Relaxed surfaces of AlCu3 (I4/mmm)

Miller indices refer to the conventional cell with roughly a = 3.6 Å, c = 7.2 Å. A slab's termination, or an adsorbate's site, needn't be the most stable one. Unless it was free, the lattice is the bulk crystal's, which may come from another functional.

A (112) slab (7 Al and 21 Cu atoms), relaxed in PBEsol:
28
Lattice="4.4725 0 0 0 5.1014 0 0 0 26.7114" pbc="T T F"
Al 0.004 0 6.993
Cu 2.238 1.279 7.102
Cu 0.013 2.551 7.072
Cu 2.238 3.823 7.102
Al 3.024 2.551 9.148
Cu 3.02 0 9.181
Cu 0.782 1.264 9.177
Cu 0.782 3.837 9.177
Cu 1.563 2.551 11.247
Al 1.559 0 11.274
Cu 3.795 1.279 11.261
Cu 3.795 3.822 11.261
Cu 0.108 0 13.356
Cu 2.345 1.279 13.356
Al 0.108 2.551 13.356
Cu 2.345 3.822 13.356
Al 3.13 0 15.438
Cu 0.894 1.279 15.45
Cu 0.894 3.822 15.45
Cu 3.126 2.551 15.464
Cu 1.669 0 17.53
Cu 3.908 1.264 17.535
Cu 3.908 3.837 17.535
Al 1.665 2.551 17.563
Cu 2.452 1.279 19.61
Cu 0.204 2.551 19.64
Cu 2.452 3.823 19.61
Al 0.213 0 19.718

A (001) slab (4 Al and 12 Cu atoms), relaxed in PBEsol with the first 8 atoms held:
16
Lattice="3.6073 0 0 0 3.6073 0 0 0 26.9985" pbc="T T F"
Cu 1.804 0 10.744
Cu 0 1.804 10.744
Al 0 0 12.581
Cu 1.804 1.804 12.581
Cu 1.804 0 14.418
Cu 0 1.804 14.418
Cu 0 0 16.255
Al 1.804 1.804 16.255
Cu 1.804 0 7.172
Cu 0 1.804 7.172
Cu 0 0 8.914
Al 1.804 1.804 8.917
Cu 1.804 0 18.088
Cu 0 1.804 18.088
Al 0 0 19.927
Cu 1.804 1.804 19.889

A (110) slab (12 Al and 36 Cu atoms), relaxed in PBEsol:
48
Lattice="5.1014 0 0 0 7.3477 0 0 0 29.4443" pbc="T T F"
Cu 1.275 5.511 7.285
Cu 3.826 5.511 7.285
Cu 2.551 0.026 8.34
Al 0 0.089 8.256
Cu 0 3.648 8.34
Al 2.551 3.584 8.256
Cu 1.275 1.837 9.556
Cu 3.826 1.837 9.556
Cu 1.275 5.511 9.706
Cu 3.826 5.511 9.706
Cu 0 0.02 10.872
Al 2.551 0.034 10.891
Al 0 3.64 10.891
Cu 2.551 3.654 10.872
Cu 1.275 1.837 12.175
Cu 3.826 1.837 12.175
Cu 1.275 5.511 12.188
Cu 3.826 5.511 12.188
Cu 0 3.676 13.445
Al 2.551 3.676 13.445
Al 0 7.346 13.445
Cu 2.551 7.345 13.445
Cu 1.275 1.837 14.719
Cu 3.826 1.837 14.719
Cu 1.275 5.511 14.726
Cu 3.826 5.511 14.726
Cu 0 0.002 15.999
Al 2.551 0.002 15.999
Al 0 3.672 15.999
Cu 2.551 3.672 15.999
Cu 1.275 1.837 17.256
Cu 3.826 1.837 17.256
Cu 1.275 5.511 17.269
Cu 3.826 5.511 17.269
Cu 0 3.693 18.572
Al 2.551 3.708 18.553
Al 0 7.314 18.553
Cu 2.551 7.328 18.572
Cu 1.275 1.837 19.738
Cu 3.826 1.837 19.738
Cu 1.275 5.511 19.888
Cu 3.826 5.511 19.888
Cu 2.551 3.7 21.105
Cu 0 7.322 21.105
Al 0 3.763 21.189
Al 2.551 7.258 21.189
Cu 1.275 1.837 22.159
Cu 3.826 1.837 22.159

A (111) slab (18 Al and 54 Cu atoms), relaxed in PBEsol:
72
Lattice="5.1014 0 0 0 15.5557 0 0 0 24.9834" pbc="T T F"
Cu 1.269 2.021 7.242
Cu 3.833 2.021 7.242
Al 0 15.458 7.612
Al 2.551 7.761 7.747
Cu 2.551 15.494 7.694
Cu 0 7.753 7.763
Cu 1.266 5.656 8.28
Cu 3.835 5.656 8.28
Cu 1.281 13.401 8.32
Cu 3.821 13.401 8.32
Cu 0 3.528 8.788
Al 2.551 3.531 8.795
Al 0 11.259 8.774
Cu 2.551 11.286 8.834
Cu 1.277 9.158 9.404
Cu 3.824 9.158 9.404
Cu 1.269 1.327 9.559
Cu 3.832 1.327 9.559
Al 0 6.974 10.09
Cu 2.551 6.96 10.142
Cu 0 14.744 10.115
Al 2.551 14.719 10.094
Cu 1.271 4.801 10.665
Cu 3.83 4.801 10.665
Cu 1.267 12.563 10.691
Cu 3.834 12.563 10.691
Al 2.551 10.396 11.248
Al 0 2.665 11.29
Cu 2.551 2.673 11.281
Cu 0 10.407 11.257
Cu 1.282 0.499 11.924
Cu 3.82 0.499 11.924
Cu 1.27 8.268 11.881
Cu 3.831 8.268 11.881
Cu 0 6.105 12.492
Al 2.551 6.105 12.492
Al 0 13.883 12.492
Cu 2.551 13.883 12.492
Cu 1.27 3.942 13.103
Cu 3.831 3.942 13.103
Cu 1.282 11.711 13.059
Cu 3.82 11.711 13.059
Cu 0 1.802 13.726
Al 2.551 1.813 13.736
Al 0 9.545 13.693
Cu 2.551 9.536 13.702
Cu 1.271 7.409 14.319
Cu 3.83 7.409 14.319
Cu 1.267 15.202 14.292
Cu 3.834 15.202 14.292
Cu 2.551 5.249 14.842
Al 0 5.236 14.893
Cu 0 13.021 14.869
Al 2.551 13.046 14.89
Cu 1.269 10.883 15.424
Cu 3.832 10.883 15.424
Cu 1.277 3.051 15.579
Cu 3.824 3.051 15.579
Cu 2.551 0.924 16.149
Al 0 0.95 16.21
Cu 0 8.682 16.196
Al 2.551 8.679 16.188
Cu 1.266 6.554 16.704
Cu 3.835 6.554 16.704
Cu 1.281 14.364 16.664
Cu 3.821 14.364 16.664
Al 2.551 4.449 17.236
Cu 0 4.456 17.221
Cu 2.551 12.272 17.29
Al 0 12.308 17.372
Cu 1.269 10.188 17.742
Cu 3.833 10.188 17.742
